Relaxed surfaces of LiPa3O8 (I4/mmm)

Miller indices refer to the conventional cell with roughly a = 5.3 Å, c = 10.6 Å. A slab's termination, or an adsorbate's site, needn't be the most stable one. Unless it was free, the lattice is the bulk crystal's, which may come from another functional.

A (112) slab (4 Li, 32 O and 12 Pa atoms), relaxed in r2SCAN:
48
Lattice="6.5173 0 0 0 7.5345 0 0 0 26.311" pbc="T T F"
O 2.593 0 7.69
O 5.227 2.197 7.689
O 2.174 3.767 7.745
O 5.227 5.337 7.689
Pa 3.28 1.876 8.543
Pa 3.28 5.658 8.543
Pa 6.425 3.767 8.556
Li 6.485 0 8.943
O 1.069 1.917 9.292
O 1.069 5.617 9.292
O 4.44 0 9.398
O 4.253 3.767 9.425
O 3.174 1.76 10.802
O 0.067 3.767 10.801
O 3.174 5.775 10.802
O 0.041 0 10.945
Pa 4.329 0 11.632
Pa 1.082 1.88 11.615
Li 4.33 3.767 11.575
Pa 1.082 5.655 11.615
O 2.165 0 12.364
O 5.455 1.813 12.403
O 2.103 3.767 12.383
O 5.455 5.722 12.403
O 4.399 0 13.928
O 1.047 1.955 13.908
O 4.336 3.767 13.947
O 1.047 5.58 13.908
Li 2.172 0 14.736
Pa 5.42 1.888 14.696
Pa 2.172 3.767 14.679
Pa 5.42 5.647 14.696
O 6.461 3.767 15.366
O 6.434 0 15.51
O 3.328 2.007 15.509
O 3.328 5.527 15.509
O 2.248 0 16.887
O 2.061 3.767 16.913
O 5.433 1.85 17.019
O 5.433 5.684 17.019
Li 0.016 3.767 17.368
Pa 0.076 0 17.755
Pa 3.222 1.891 17.768
Pa 3.222 5.644 17.768
O 4.327 0 18.566
O 1.274 1.57 18.622
O 3.909 3.767 18.621
O 1.274 5.964 18.622

A (213) slab (6 Li, 48 O and 18 Pa atoms), relaxed in r2SCAN with the first 27 atoms held:
72
Lattice="6.5173 0 0 2.1776 11.7124 0 0 0 27.8732" pbc="T T F"
O 1.044 0.47 11.705
Li 4.34 10.099 11.959
O 5.458 8.015 12.213
O 4.334 2.204 12.276
Pa 5.421 0.204 12.453
O 1.044 3.989 12.662
O 2.098 9.89 12.726
Pa 2.162 2.021 12.948
O 3.28 0.054 13.233
O 4.404 5.865 13.17
Pa 5.421 3.839 13.442
O 6.507 1.839 13.619
O 7.561 7.74 13.683
Li 2.162 5.657 13.937
O 3.28 3.573 14.191
O 4.334 9.475 14.254
Pa 5.421 7.474 14.431
O 7.561 11.259 14.64
O 6.438 5.448 14.703
Pa 2.162 9.292 14.925
O 2.226 1.423 15.148
O 3.28 7.325 15.211
Pa 5.421 11.109 15.42
O 6.507 9.109 15.597
O 5.384 3.298 15.66
Li 6.502 1.215 15.914
O 3.28 10.843 16.168
O 5.378 9.645 7.838
O 2.287 11.182 8.25
O 3.083 0.971 8.533
Li 6.166 7.806 8.544
Pa 3.365 9.241 8.728
O 4.28 7.375 8.824
Pa 6.514 11.017 9.005
O 6.968 3.085 9.097
O 7.714 8.927 9.143
Pa 1.144 1.102 9.512
O 3.121 4.945 9.833
O 4.348 10.742 9.893
O 5.443 0.825 10.179
O 6.539 6.626 10.164
Li 4.214 3 10.375
Pa 1.125 4.621 10.505
O 2.218 2.584 10.786
O 3.188 8.476 10.784
Pa 4.301 6.43 10.929
O 6.655 10.315 11.109
O 5.465 4.47 11.189
Pa 7.589 8.265 11.514
O 2.13 6.306 11.687
O 2.186 5.009 16.213
Pa 3.263 3.048 16.448
O 5.39 6.886 16.628
O 4.233 0.977 16.684
Pa 6.543 4.868 17.025
O 2.119 8.733 17.035
O 1.117 2.84 17.062
Pa 3.208 6.69 17.391
Li 6.676 8.269 17.543
O 4.326 4.729 17.622
O 5.378 10.527 17.649
O 6.504 0.584 17.959
O 7.707 6.426 18.034
Pa 3.18 10.238 18.371
O 3.104 2.28 18.608
O 3.877 8.227 18.751
Pa 4.338 0.328 18.864
O 6.71 3.976 19.055
Pa 0.939 2.077 19.178
O 7.749 10.304 19.258
O 2.023 0.105 19.639
O 5.532 1.507 20.089
